Relaxed structures from a DFT study of Ru(CO)3 adsorbed on Ru(0001) precovered with 7.9 O per nm²

They can include metastable forms and reference structures, such as a clean host or a free molecule. Learned potentials proposed many of the starting structures, and made any amorphous part.

A slab (C3O11Ru65), relaxed in rev-vdW-DF2 with the first 32 atoms held:
79
Lattice="10.8425 0 0 -5.4212 9.3898 0 0 0 25" pbc="T T F"
Ru 0 1.565 6
Ru 2.711 1.565 6
Ru 5.421 1.565 6
Ru 8.132 1.565 6
Ru -1.355 3.912 6
Ru 1.355 3.912 6
Ru 4.066 3.912 6
Ru 6.777 3.912 6
Ru -2.711 6.26 6
Ru 0 6.26 6
Ru 2.711 6.26 6
Ru 5.421 6.26 6
Ru -4.066 8.607 6
Ru -1.355 8.607 6
Ru 1.355 8.607 6
Ru 4.066 8.607 6
Ru 1.355 0.783 8.138
Ru 4.066 0.783 8.138
Ru 6.777 0.783 8.138
Ru 9.487 0.783 8.138
Ru 0 3.13 8.138
Ru 2.711 3.13 8.138
Ru 5.421 3.13 8.138
Ru 8.132 3.13 8.138
Ru -1.355 5.477 8.138
Ru 1.355 5.477 8.138
Ru 4.066 5.477 8.138
Ru 6.777 5.477 8.138
Ru -2.711 7.825 8.138
Ru 0 7.825 8.138
Ru 2.711 7.825 8.138
Ru 5.421 7.825 8.138
Ru 0.002 1.554 10.258
Ru 2.711 1.551 10.258
Ru 5.426 1.551 10.259
Ru 8.135 1.556 10.259
Ru -1.36 3.943 10.288
Ru 1.351 3.939 10.287
Ru 4.063 3.919 10.266
Ru 6.776 3.938 10.287
Ru -2.713 6.249 10.255
Ru 0.009 6.25 10.255
Ru 2.706 6.247 10.254
Ru 5.43 6.247 10.252
Ru -4.069 8.633 10.29
Ru -1.359 8.627 10.293
Ru 1.353 8.63 10.289
Ru 4.062 8.632 10.299
Ru 1.363 0.749 12.436
Ru 4.069 0.735 12.442
Ru 6.778 0.749 12.432
Ru 9.492 0.761 12.443
Ru 0 3.194 12.359
Ru 2.712 3.19 12.358
Ru 5.417 3.19 12.359
Ru 8.127 3.198 12.361
Ru -1.35 5.44 12.435
Ru 1.374 5.426 12.44
Ru 4.074 5.408 12.393
Ru 6.763 5.428 12.44
Ru -2.72 7.884 12.364
Ru 0.007 7.884 12.364
Ru 2.711 7.883 12.388
Ru 5.417 7.885 12.386
O 2.717 1.64 13.612
O 5.426 1.638 13.61
O 0.007 1.674 13.614
O 8.136 1.673 13.611
O -2.719 6.322 13.599
O 0.019 6.324 13.601
O 2.777 6.328 13.703
O 5.368 6.337 13.708
Ru 4.064 7.589 14.865
C 2.715 8.718 15.539
C 5.401 8.732 15.545
O 0.784 0.003 16.03
O 1.905 9.374 16.022
C 4.071 6.498 16.444
O 4.074 5.861 17.398

A slab (C3O11Ru65), relaxed in rev-vdW-DF2 with the first 32 atoms held:
79
Lattice="10.8425 0 0 -5.4212 9.3898 0 0 0 25" pbc="T T F"
Ru 0 1.565 6
Ru 2.711 1.565 6
Ru 5.421 1.565 6
Ru 8.132 1.565 6
Ru -1.355 3.912 6
Ru 1.355 3.912 6
Ru 4.066 3.912 6
Ru 6.777 3.912 6
Ru -2.711 6.26 6
Ru 0 6.26 6
Ru 2.711 6.26 6
Ru 5.421 6.26 6
Ru -4.066 8.607 6
Ru -1.355 8.607 6
Ru 1.355 8.607 6
Ru 4.066 8.607 6
Ru 1.355 0.783 8.138
Ru 4.066 0.783 8.138
Ru 6.777 0.783 8.138
Ru 9.487 0.783 8.138
Ru 0 3.13 8.138
Ru 2.711 3.13 8.138
Ru 5.421 3.13 8.138
Ru 8.132 3.13 8.138
Ru -1.355 5.477 8.138
Ru 1.355 5.477 8.138
Ru 4.066 5.477 8.138
Ru 6.777 5.477 8.138
Ru -2.711 7.825 8.138
Ru 0 7.825 8.138
Ru 2.711 7.825 8.138
Ru 5.421 7.825 8.138
Ru 2.713 1.551 10.242
Ru -0.003 6.253 10.238
Ru 0.003 1.555 10.257
Ru 5.425 1.553 10.252
Ru 8.135 1.561 10.256
Ru -1.354 3.939 10.292
Ru 1.359 3.94 10.312
Ru 4.048 3.942 10.307
Ru 6.772 3.941 10.29
Ru -2.709 6.244 10.26
Ru 5.431 6.249 10.254
Ru 2.715 6.253 10.263
Ru -4.075 8.626 10.288
Ru -1.353 8.626 10.284
Ru 1.348 8.64 10.275
Ru 4.065 8.638 10.277
Ru 2.711 7.905 12.324
Ru 1.343 0.735 12.421
Ru 4.098 0.734 12.417
Ru 6.763 0.743 12.438
Ru 9.509 0.742 12.433
Ru -0.007 3.182 12.385
Ru 2.713 3.197 12.417
Ru 5.426 3.171 12.362
Ru 8.131 3.191 12.363
Ru -1.338 5.435 12.444
Ru 6.767 5.428 12.445
Ru -2.712 7.886 12.356
Ru 0.005 7.883 12.356
Ru 5.413 7.883 12.362
Ru 1.336 5.44 12.486
Ru 4.08 5.423 12.486
O 2.73 1.539 13.584
O 0 1.636 13.628
O 5.434 1.642 13.635
O 8.139 1.629 13.599
O -2.708 6.331 13.591
O -0.016 6.384 13.639
O 5.439 6.364 13.632
O 2.727 6.395 13.673
Ru 2.535 4.673 14.827
C 2.04 3.016 15.591
C 4.141 4.663 15.838
C 1.466 5.551 16.147
O 1.717 2.082 16.177
O 5.117 4.653 16.443
O 0.82 6.068 16.942

A slab (C3O11Ru65), relaxed in rev-vdW-DF2 with the first 32 atoms held:
79
Lattice="10.8425 0 0 -5.4212 9.3898 0 0 0 25" pbc="T T F"
Ru 0 1.565 6
Ru 2.711 1.565 6
Ru 5.421 1.565 6
Ru 8.132 1.565 6
Ru -1.355 3.912 6
Ru 1.355 3.912 6
Ru 4.066 3.912 6
Ru 6.777 3.912 6
Ru -2.711 6.26 6
Ru 0 6.26 6
Ru 2.711 6.26 6
Ru 5.421 6.26 6
Ru -4.066 8.607 6
Ru -1.355 8.607 6
Ru 1.355 8.607 6
Ru 4.066 8.607 6
Ru 1.355 0.783 8.138
Ru 4.066 0.783 8.138
Ru 6.777 0.783 8.138
Ru 9.487 0.783 8.138
Ru 0 3.13 8.138
Ru 2.711 3.13 8.138
Ru 5.421 3.13 8.138
Ru 8.132 3.13 8.138
Ru -1.355 5.477 8.138
Ru 1.355 5.477 8.138
Ru 4.066 5.477 8.138
Ru 6.777 5.477 8.138
Ru -2.711 7.825 8.138
Ru 0 7.825 8.138
Ru 2.711 7.825 8.138
Ru 5.421 7.825 8.138
Ru -1.346 3.893 10.25
Ru 1.35 3.903 10.248
Ru 5.431 6.266 10.223
Ru -0.017 1.583 10.277
Ru 2.73 1.582 10.264
Ru 5.409 1.56 10.252
Ru 8.121 1.573 10.318
Ru 4.068 3.904 10.282
Ru 6.784 3.915 10.264
Ru -2.735 6.263 10.282
Ru 0.006 6.265 10.293
Ru 2.701 6.27 10.269
Ru -4.076 8.581 10.284
Ru -1.36 8.605 10.255
Ru 1.349 8.602 10.252
Ru 4.068 8.593 10.264
Ru 1.354 0.786 12.299
Ru 4.062 5.504 12.342
Ru 4.001 0.83 12.44
Ru 9.496 0.835 12.388
Ru 2.765 3.133 12.363
Ru 5.367 3.097 12.406
Ru 8.185 3.107 12.424
Ru -1.366 5.507 12.359
Ru 1.405 5.52 12.366
Ru 6.762 5.548 12.429
Ru -2.727 7.788 12.368
Ru -0.003 7.75 12.446
Ru 2.62 7.786 12.41
Ru 6.77 0.8 12.455
Ru -0.017 3.096 12.453
Ru 5.507 7.851 12.501
O 6.777 3.913 13.58
O 1.448 3.952 13.587
O -1.456 8.55 13.627
O 4.042 8.662 13.649
O 5.372 1.58 13.691
O -1.331 4.021 13.668
O 5.321 6.219 13.686
O 1.339 8.572 13.682
Ru 0.167 0.214 14.687
C 1.762 1.116 15.156
O 2.679 1.65 15.606
C 9.987 1.369 15.809
C 5.896 8.256 16.013
O 9.374 2.079 16.47
O 6.115 7.454 16.803

A slab (C3O11Ru65), relaxed in rev-vdW-DF2 with the first 32 atoms held:
79
Lattice="10.8425 0 0 -5.4212 9.3898 0 0 0 25" pbc="T T F"
Ru 0 1.565 6
Ru 2.711 1.565 6
Ru 5.421 1.565 6
Ru 8.132 1.565 6
Ru -1.355 3.912 6
Ru 1.355 3.912 6
Ru 4.066 3.912 6
Ru 6.777 3.912 6
Ru -2.711 6.26 6
Ru 0 6.26 6
Ru 2.711 6.26 6
Ru 5.421 6.26 6
Ru -4.066 8.607 6
Ru -1.355 8.607 6
Ru 1.355 8.607 6
Ru 4.066 8.607 6
Ru 1.355 0.783 8.138
Ru 4.066 0.783 8.138
Ru 6.777 0.783 8.138
Ru 9.487 0.783 8.138
Ru 0 3.13 8.138
Ru 2.711 3.13 8.138
Ru 5.421 3.13 8.138
Ru 8.132 3.13 8.138
Ru -1.355 5.477 8.138
Ru 1.355 5.477 8.138
Ru 4.066 5.477 8.138
Ru 6.777 5.477 8.138
Ru -2.711 7.825 8.138
Ru 0 7.825 8.138
Ru 2.711 7.825 8.138
Ru 5.421 7.825 8.138
Ru -0.001 1.545 10.251
Ru 2.716 1.548 10.276
Ru 5.415 1.557 10.267
Ru 8.139 1.551 10.252
Ru -1.355 3.921 10.284
Ru 1.362 3.929 10.272
Ru 4.061 3.928 10.255
Ru 6.775 3.925 10.277
Ru -2.708 6.25 10.254
Ru 2.718 6.242 10.281
Ru 0.006 6.258 10.26
Ru 5.431 6.251 10.253
Ru -4.065 8.613 10.319
Ru -1.353 8.614 10.272
Ru 1.326 8.629 10.277
Ru 4.08 8.621 10.284
Ru 5.423 3.191 12.349
Ru 2.699 7.852 12.321
Ru 1.329 0.765 12.436
Ru 6.802 0.772 12.412
Ru 9.503 0.752 12.432
Ru -0.002 3.165 12.352
Ru 2.709 3.215 12.368
Ru 8.129 3.171 12.359
Ru -1.371 5.407 12.433
Ru 1.426 5.425 12.391
Ru 3.979 5.438 12.414
Ru 6.832 5.407 12.408
Ru 0.032 7.852 12.427
Ru 5.39 7.866 12.405
Ru 4.072 0.768 12.467
Ru -2.715 7.846 12.458
O -0.006 1.638 13.64
O 8.152 1.63 13.617
O 2.682 1.676 13.607
O 5.465 1.678 13.606
O 0.098 6.177 13.596
O 5.377 6.241 13.62
O -2.725 6.222 13.67
O -1.334 8.584 13.704
Ru 3.801 7.105 14.679
C 2.209 8.001 15.176
O 1.291 8.519 15.642
C 3.478 5.676 15.909
C 4.822 8.177 15.879
O 3.252 4.817 16.636
O 5.43 8.843 16.59

A slab (C3O11Ru65), relaxed in rev-vdW-DF2 with the first 32 atoms held:
79
Lattice="10.8425 0 0 -5.4212 9.3898 0 0 0 25" pbc="T T F"
Ru 0 1.565 6
Ru 2.711 1.565 6
Ru 5.421 1.565 6
Ru 8.132 1.565 6
Ru -1.355 3.912 6
Ru 1.355 3.912 6
Ru 4.066 3.912 6
Ru 6.777 3.912 6
Ru -2.711 6.26 6
Ru 0 6.26 6
Ru 2.711 6.26 6
Ru 5.421 6.26 6
Ru -4.066 8.607 6
Ru -1.355 8.607 6
Ru 1.355 8.607 6
Ru 4.066 8.607 6
Ru 1.355 0.783 8.138
Ru 4.066 0.783 8.138
Ru 6.777 0.783 8.138
Ru 9.487 0.783 8.138
Ru 0 3.13 8.138
Ru 2.711 3.13 8.138
Ru 5.421 3.13 8.138
Ru 8.132 3.13 8.138
Ru -1.355 5.477 8.138
Ru 1.355 5.477 8.138
Ru 4.066 5.477 8.138
Ru 6.777 5.477 8.138
Ru -2.711 7.825 8.138
Ru 0 7.825 8.138
Ru 2.711 7.825 8.138
Ru 5.421 7.825 8.138
Ru 5.422 6.245 10.247
Ru -2.714 6.262 10.248
Ru 4.05 8.597 10.248
Ru 0.01 1.571 10.266
Ru 2.702 1.574 10.292
Ru 5.418 1.57 10.277
Ru 8.121 1.565 10.303
Ru -1.348 3.903 10.254
Ru 1.354 3.904 10.253
Ru 4.073 3.898 10.265
Ru 6.77 3.902 10.274
Ru -0.018 6.275 10.326
Ru 2.706 6.279 10.291
Ru -4.052 8.617 10.253
Ru -1.363 8.604 10.263
Ru 1.367 8.604 10.257
Ru 5.419 7.805 12.272
Ru 1.321 0.748 12.356
Ru 4.018 0.796 12.441
Ru 6.801 0.789 12.433
Ru 9.512 0.8 12.418
Ru -0.002 3.107 12.406
Ru 2.696 3.119 12.419
Ru 8.156 3.103 12.419
Ru -1.351 5.5 12.432
Ru 1.341 5.519 12.375
Ru 6.752 5.52 12.423
Ru 4.076 5.551 12.367
Ru 0.028 7.777 12.445
Ru 2.798 7.776 12.424
Ru -2.756 7.854 12.43
Ru 5.422 3.123 12.467
O -1.326 3.885 13.646
O 6.798 3.926 13.635
O 1.35 3.962 13.615
O 4.032 4.019 13.623
O 1.457 8.538 13.634
O -1.386 8.609 13.647
O 5.405 1.535 13.673
O -2.748 6.308 13.66
C 9.276 0.939 14.54
Ru 5.202 8.88 14.518
O 8.659 1.581 15.305
C 1.229 0.202 15.503
C 4.648 7.728 15.93
O 2.102 0.648 16.109
O 4.3 7.021 16.769
